Relaxed structures: Bi3Pt on amorphous ZrO2

The learned potential PET-MAD made the oxide and the electrode by melting and quenching. DFT then relaxed the atoms toward forces of 0.1 eV/Å.

A periodic stack of oxide and electrode (Bi30O84Pt10Zr42), relaxed in r2SCAN:
166
Lattice="10.5 0 0 0 10.5 0 0 0 27.4124" pbc="T T T"
Zr 6.908 8.275 0.033
Zr 4.351 10.304 0.406
Zr 8.226 1.735 0.515
Zr 3.876 3.194 0.627
O 0.362 5.165 0.566
O 6.122 6.375 0.835
O 7.582 10.274 0.801
O 2.014 2.482 1.229
Zr 9.9 6.728 1.158
O 7.444 3.637 1.298
O 2.441 10.042 1.283
O 5.245 8.712 1.359
O 9.931 2.671 1.471
O 10.46 0.078 1.741
O 2.828 7.231 1.658
O 8.223 7.983 1.744
O 4.91 1.341 1.765
O 4.258 4.569 2.059
Zr 4.639 6.872 2.234
Zr 8.664 9.771 2.481
O 8.009 1.452 2.696
Zr 1.015 1.688 2.749
O 0.231 7.754 2.75
Zr 2.017 8.712 2.79
O 9.175 5.607 2.915
Zr 8.603 3.587 3.052
Zr 6.02 1.054 3.552
O 6.96 9.751 3.711
O 2.75 2.554 3.844
O 3.768 8.338 3.769
O 1.562 0.025 3.988
O 10.397 2.874 3.964
O 6.215 3.087 3.984
Zr 4.229 4.104 4.07
O 5.424 5.987 4.064
O 2.765 5.389 4.43
Zr 9.693 6.996 4.438
O 9.457 9.362 4.432
O 4.432 0.392 4.763
O 8.398 3.91 5.039
O 1.125 7.932 5.278
O 7.924 7.367 5.383
O 7.013 1.052 5.594
Zr 2.96 1.61 5.601
O 10.456 5.572 5.553
Zr 3.978 9.007 5.655
Zr 7.73 9.621 5.702
O 4.408 2.985 5.867
Zr 6.015 6.608 5.87
Zr 0.536 9.947 5.851
Zr 10.33 3.402 6.015
O 0.851 1.551 6.074
Zr 6.913 3.078 6.106
Zr 1.979 5.994 6.077
O 3.918 7.017 6.307
O 5.896 8.762 6.279
O 2.6 10.154 6.547
O 1.606 4.132 6.733
O 6.311 4.918 6.738
O 9.333 9.96 6.87
O 8.743 2.825 7.232
Bi 1.138 7.87 8.894
Bi 5.347 1.625 9.033
Bi 8.691 1.691 9.231
Bi 4.149 7.269 9.638
Bi 8.166 5.624 9.835
Bi 7.357 8.74 9.989
Bi 0.793 3.089 10.434
Bi 4.24 4.13 10.56
Pt 4.851 9.777 10.617
Bi 1.996 10.285 10.707
Pt 6.963 3.238 10.799
Bi 0.444 6.563 11.453
Bi 4.936 1.546 12.121
Pt 8.25 7.264 12.156
Bi 9.07 2.396 12.482
Bi 3.984 7.871 12.602
Bi 6.648 5.108 12.855
Pt 1.468 8.876 13.053
Bi 9.387 9.773 13.118
Bi 1.376 3.523 14.322
Bi 9.293 6.022 14.527
Bi 6.578 8.636 14.541
Bi 2.913 0.198 14.722
Bi 6.355 2.422 14.945
Pt 9.194 3.217 15.188
Pt 7.947 0.317 15.568
Bi 1.612 7.661 15.645
Pt 0.258 10.069 15.651
Bi 4.748 5.893 15.952
Pt 4.13 8.683 16.262
Pt 7.469 6.692 16.4
Pt 1.888 2.019 16.618
Bi 0.604 4.398 17.109
Bi 9.712 1.481 17.444
Bi 4.386 2.948 17.361
Bi 8.889 8.781 17.389
Bi 5.832 0.012 17.45
Bi 7.682 4.192 17.464
Bi 2.128 9.997 17.847
Bi 5.564 7.378 18.399
O 0.804 3.193 20.434
O 2.252 6.118 20.418
O 5.375 3.442 20.909
O 7.918 8.444 20.872
O 3.527 9.152 20.9
O 8.297 1.935 21.044
O 9.798 6.199 20.962
Zr 0.79 5.002 21.248
O 5.939 0.339 21.251
O 10.157 10.467 21.275
Zr 7.819 10.303 21.358
Zr 10.217 2.045 21.612
Zr 3.298 7.288 21.573
O 3.228 1.826 21.9
Zr 7.008 3.347 21.926
Zr 4.174 0.071 22.131
Zr 8.488 7.013 22.179
Zr 3.864 3.684 22.259
O 4.581 5.889 22.264
O 7.434 5.204 22.42
O 9.868 3.779 22.583
O 2.111 4.787 22.826
O 1.821 7.92 22.835
Zr 0.557 9.67 22.905
O 6.756 7.6 23.229
O 9.58 8.416 23.277
O 5.543 3.694 23.415
O 7.572 10.283 23.369
O 4.397 8.708 23.521
O 10.252 1.082 23.58
O 2.423 10.356 23.555
O 7.774 2.49 23.891
Zr 5.791 6.035 23.984
O 5.004 0.81 24.135
O 9.219 6.149 24.167
O 3.388 3.143 24.409
Zr 9.029 4.19 24.479
Zr 6.172 9.157 24.506
Zr 2.68 8.23 24.738
O 3.767 6.388 24.784
Zr 8.688 0.701 24.869
Zr 2.938 1.24 24.978
Zr 2.246 4.987 24.952
Zr 5.788 2.565 25.145
O 7.032 4.734 25.139
O 0.556 9.387 25.085
O 0.464 4.006 25.173
O 1.256 6.805 25.281
Zr 9.765 7.717 25.363
O 6.133 7.331 25.645
O 8.177 9.143 25.623
O 7.173 1.493 26.136
O 2.905 9.701 26.211
O 1.485 1.503 26.259
O 5.645 9.66 26.415
O 8.892 3.548 26.539
O 4.258 1.582 26.587
O 9.652 0.846 26.679
O 5.417 3.822 26.791
O 2.59 4.158 26.793
O 8.527 6.606 26.931
Zr 0.878 10.171 27.145
Zr 0.549 3.376 27.2
Zr 7.13 4.948 27.193
O 0.068 8.289 27.354

A periodic stack of oxide and electrode (Bi30O84Pt10Zr42), relaxed in r2SCAN:
166
Lattice="10.5 0 0 0 10.5 0 0 0 27.4951" pbc="T T T"
Zr 7.997 9.275 0.136
Zr 6.3 6.324 0.199
O 8.729 4.233 0.322
Zr 1.286 5.56 0.346
Zr 3.591 8.385 0.336
O 4.466 10.223 0.268
Zr 7.482 2.518 0.44
O 3.534 3.162 0.356
O 0.223 0.781 0.605
Zr 1.625 2.296 0.877
O 4.452 6.465 0.941
O 8.045 0.635 1.033
O 5.59 1.798 1.031
O 6.366 8.442 1.042
O 6.382 4.346 1.214
O 2.034 7.243 1.419
O 7.802 6.511 1.6
O 1.421 4.11 1.783
O 10.306 6.074 1.78
O 2.948 1.114 2.034
Zr 4.67 3.649 1.951
O 9.015 9.011 1.994
Zr 8.701 4.84 2.34
Zr 4.869 0.259 2.351
Zr 9.539 0.636 2.439
O 3.935 8.854 2.398
O 8.409 2.644 2.514
Zr 0.285 7.83 2.686
O 0.63 1.968 2.929
Zr 7.273 8.024 2.962
O 3.449 4.828 3.132
Zr 3.724 6.907 3.113
O 0.661 9.836 3.073
O 5.78 6.639 3.273
O 6.547 10.045 3.344
O 5.027 2.287 3.37
Zr 2.004 0.685 3.842
Zr 1.471 4.04 3.96
O 9.919 4.228 3.971
O 1.746 7.334 4.026
O 9.189 7.316 3.957
O 7.337 4.602 4.114
O 3.91 0.117 4.504
O 8.953 0.725 4.458
O 2.582 2.529 4.633
Zr 8.36 2.865 4.689
O 6.98 8.13 5.003
O 4.094 6.841 5.137
Zr 6.05 5.925 5.249
Zr 4.607 2.56 5.405
Zr 6.942 10.239 5.394
O 6.66 1.824 5.46
O 1.795 4.977 5.641
O 1.409 0.19 5.809
O 5.091 4.346 5.96
Zr 2.079 6.907 5.99
Zr 8.83 7.518 5.984
O 9.565 2.452 6.276
Zr 10.074 0.593 6.412
O 0.193 7.35 6.538
O 8.642 9.588 6.471
Zr 3.635 10.138 6.526
O 7.573 6.144 6.573
O 5.57 9.842 6.703
O 3.902 1.595 6.991
O 2.866 8.409 7.089
Bi 3.59 5.897 9.415
Bi 3.657 2.797 9.479
Bi 9.922 0.181 9.615
Bi 0.467 7.73 9.694
Bi 2.739 9.876 9.711
Bi 7.415 2.932 10.097
Bi 0.616 4.192 10.374
Pt 1.421 1.656 10.751
Bi 7.636 6.158 10.82
Pt 5.355 4.407 11.105
Bi 6.65 10.109 11.053
Pt 2.688 5.277 11.88
Pt 3.959 9.696 12.127
Bi 5.029 7.129 12.16
Bi 4.937 1.92 12.399
Bi 0.667 6.942 12.627
Bi 9.017 3.047 12.673
Bi 1.333 10.231 12.733
Pt 8.816 5.741 13.226
Pt 6.587 4.252 13.6
Bi 8.358 10.368 13.566
Bi 3.201 5.029 14.559
Pt 5.46 6.641 14.935
Bi 7.997 7.697 14.931
Bi 4.084 9.065 14.87
Bi 2.21 1.615 15.077
Pt 4.783 2.796 15.056
Bi 9.923 4.922 15.7
Bi 6.777 1.124 15.915
Bi 1.147 8.314 15.969
Bi 6.766 4.523 16.321
Bi 9.931 1.914 16.43
Pt 4.138 0.669 16.764
Pt 1.837 5.707 16.812
Bi 4.365 6.571 17.485
Bi 3.892 3.342 17.801
Bi 10.189 6.316 18.448
Bi 2.097 10.164 18.352
Bi 4.984 9.408 18.646
Bi 0.841 3.472 18.697
O 4.676 3.157 20.11
O 7.215 0.256 20.659
O 7.271 2.941 20.813
Zr 5.758 1.619 20.917
O 4.876 6.514 21.017
O 2.59 4.741 21.168
O 0.836 7.15 21.503
O 7.181 8.165 21.534
Zr 4.485 4.627 21.593
O 10.408 3.2 21.79
O 9.077 5.466 21.809
Zr 4.999 8.301 21.831
Zr 0.812 5.172 21.898
O 10.36 10.188 21.857
O 4.625 0.031 21.964
Zr 8.293 9.903 22.035
Zr 8.365 3.529 22.241
O 5.143 2.58 22.688
Zr 1.039 8.671 22.709
O 8.701 1.47 22.811
O 6.579 4.915 22.765
Zr 7.755 6.624 22.788
O 3.18 8.06 22.86
Zr 0.391 1.5 23.024
O 1.96 0.038 23.329
O 2.215 2.539 23.254
O 9.225 8.159 23.33
Zr 3.723 1.117 23.472
O 5.807 7.669 23.603
O 4.095 5.128 23.746
O 7.125 10.133 23.7
O 1.498 5.36 23.755
O 7.809 3.295 24.319
O 0.081 3.159 24.48
Zr 3.17 6.791 24.547
Zr 5.758 3.952 24.605
O 8.683 5.809 24.557
O 1.111 7.87 24.583
O 10.076 0.456 24.722
Zr 8.066 1.246 24.831
O 4.602 0.16 25.027
Zr 2.076 3.781 24.976
O 3.968 2.821 25.077
Zr 5.977 9.039 25.127
Zr 9.691 7.46 25.26
Zr 9.403 4.153 25.815
O 4.4 7.857 25.924
O 6.086 5.232 26.007
O 6.265 2.386 26.08
O 2.577 5.638 26.138
O 7.367 7.781 26.191
O 7.144 10.409 26.188
O 8.87 2.192 26.443
Zr 0.79 10.426 26.357
O 2.255 1.355 26.473
O 10.313 5.998 26.498
Zr 4.447 1.525 26.738
O 9.759 8.952 26.657
O 0.92 3.69 26.793
O 2.01 9.019 26.88

A periodic stack of oxide and electrode (Bi30O84Pt10Zr42), relaxed in r2SCAN:
166
Lattice="10.5 0 0 0 10.5 0 0 0 27.5135" pbc="T T T"
O 4.851 2.288 0.028
Zr 9.256 8.701 0.281
Zr 7.332 5.454 0.407
Zr 3.981 7.093 0.457
O 5.183 8.766 0.504
O 2.927 0.212 0.601
Zr 10.233 3.811 0.582
O 8.858 2.087 0.683
O 1.496 2.462 0.853
Zr 6.752 2.115 1.054
O 1.186 4.992 1.136
O 7.765 7.469 1.129
O 2.252 7.967 1.057
O 0.324 10.171 1.1
O 5.525 6.075 1.3
O 5.676 0.526 1.668
O 10.246 7.573 1.665
O 8.902 5.063 1.836
O 8.281 9.88 1.76
O 3.601 3.746 1.891
O 6.661 4.015 1.853
Zr 6.369 9.157 2.201
Zr 2.253 9.636 2.219
Zr 1.389 6.452 2.447
Zr 9.634 0.885 2.482
O 10.194 2.951 2.725
O 3.521 6.57 2.671
Zr 4.907 4.901 2.893
O 7.728 1.811 3.005
Zr 1.99 2.796 2.973
Zr 8.735 7.007 3.036
O 1.202 0.689 3.244
O 4.088 9.309 3.171
Zr 8.225 3.767 3.409
O 6.721 7.699 3.553
O 3.554 1.788 3.703
O 1.661 8.294 3.815
O 2.088 4.617 3.851
O 0.011 6.217 3.878
O 5.991 3.671 4.129
O 6.515 10.247 4.115
O 8.015 5.542 4.379
O 9.486 0.593 4.476
Zr 3.702 7.505 4.648
O 9.065 8.267 4.564
Zr 4.479 0.351 4.704
O 4.668 5.701 4.839
Zr 7.583 1.192 5.196
Zr 0.953 0.55 5.35
O 1.133 2.59 5.358
O 8.442 3.141 5.374
Zr 0.346 7.615 5.502
Zr 7.086 8.531 5.524
O 2.811 10.409 5.613
O 5.013 8.623 5.664
O 5.588 1.709 5.845
Zr 1.615 4.559 5.803
O 2.216 6.699 5.801
Zr 5.143 3.807 5.965
Zr 8.306 5.173 6.347
O 0.4 9.373 6.341
O 10.357 5.576 6.505
O 7.673 10.198 6.468
O 3.268 4.01 6.68
O 7.746 7.035 6.671
O 6.596 4.41 7.086
Bi 8.672 9.653 9.161
Bi 4.829 10.313 9.247
Bi 5.626 3.067 9.719
Bi 7.693 6.758 9.678
Bi 2.574 2.117 9.905
Bi 4.806 6.702 10.428
Pt 6.988 0.746 10.547
Bi 9.451 2.095 10.53
Bi 1.39 9.717 10.471
Pt 3.975 9.119 11.479
Pt 9.344 10.126 11.817
Pt 2.616 0.881 12.386
Bi 7.001 3.066 12.402
Bi 7.027 6.455 12.578
Bi 3.655 3.455 12.682
Bi 6.504 9.661 12.722
Bi 0.226 1.447 13.572
Bi 2.914 7.918 13.718
Bi 10.273 8.475 13.768
Bi 4.286 0.827 14.568
Bi 1.699 4.742 14.997
Pt 1.83 10.141 15.012
Bi 9.013 5.026 15.076
Bi 5.61 4.939 15.337
Bi 7.596 1.849 15.515
Bi 7.41 8.727 15.948
Pt 10.337 2.639 16.096
Pt 3.542 6.673 16.095
Pt 10.023 9.375 16.407
Pt 5.039 2.549 16.735
Pt 7.484 6.161 17.145
Bi 2.276 1.308 17.238
Bi 2.057 8.603 17.448
Bi 3.147 4.454 17.769
Bi 5.925 0.112 17.972
Bi 9.21 0.912 18.043
Bi 9.8 4.461 18.111
Bi 5.205 7.193 18.225
Bi 9.536 7.609 18.392
Bi 6.609 3.907 18.562
O 2.335 7.49 20.807
O 4.661 9.393 20.794
O 3.433 2.248 20.858
O 1.095 4.394 20.905
O 0.276 9.646 20.968
O 8.273 5.258 21.082
O 6.252 7.432 21.34
Zr 2.986 4.088 21.358
O 4.435 5.509 21.397
Zr 3.806 0.469 21.616
O 8.034 0.09 21.695
Zr 4.063 7.477 21.726
O 9.065 2.502 21.799
Zr 9.878 4.477 21.886
Zr 6.504 9.33 21.994
Zr 0.933 8.066 22.082
Zr 10.088 0.512 22.207
Zr 6.665 5.597 22.164
O 5.584 0.752 22.493
O 6.23 3.676 22.597
Zr 7.326 1.957 22.702
O 2.587 9.823 22.682
O 10.361 6.449 22.8
O 1.035 1.729 22.983
O 2.731 4.116 23.337
O 4.927 8.638 23.317
O 2.602 7.296 23.476
O 10.498 9.344 23.455
O 7.449 8.54 23.662
O 10.026 3.963 23.863
O 5.289 6.089 23.918
O 7.881 5.55 23.96
O 8.738 0.773 24.082
Zr 1.272 3.062 24.42
Zr 3.157 9.087 24.53
O 7.221 2.607 24.601
Zr 9.005 9.277 24.785
Zr 3.3 5.677 24.886
Zr 9.878 5.824 24.911
Zr 6.335 4.417 24.998
Zr 6.041 7.943 25.142
O 1.324 5.14 25.267
O 4.418 4.032 25.435
O 4.856 9.843 25.471
O 1.849 9.972 25.685
O 3.919 7.513 25.792
O 9.93 7.713 25.811
O 2.435 2.184 25.915
Zr 8.435 1.771 25.995
O 10.43 2.515 26.18
O 6.41 6.187 26.248
O 7.571 8.723 26.237
O 9.605 10.448 26.43
O 9.277 5.119 26.747
O 6.88 0.871 26.872
O 7.151 3.641 26.851
Zr 1.116 0.781 26.957
O 3.279 5.454 27.051
Zr 4.817 0.226 27.269
Zr 3.279 3.434 27.352
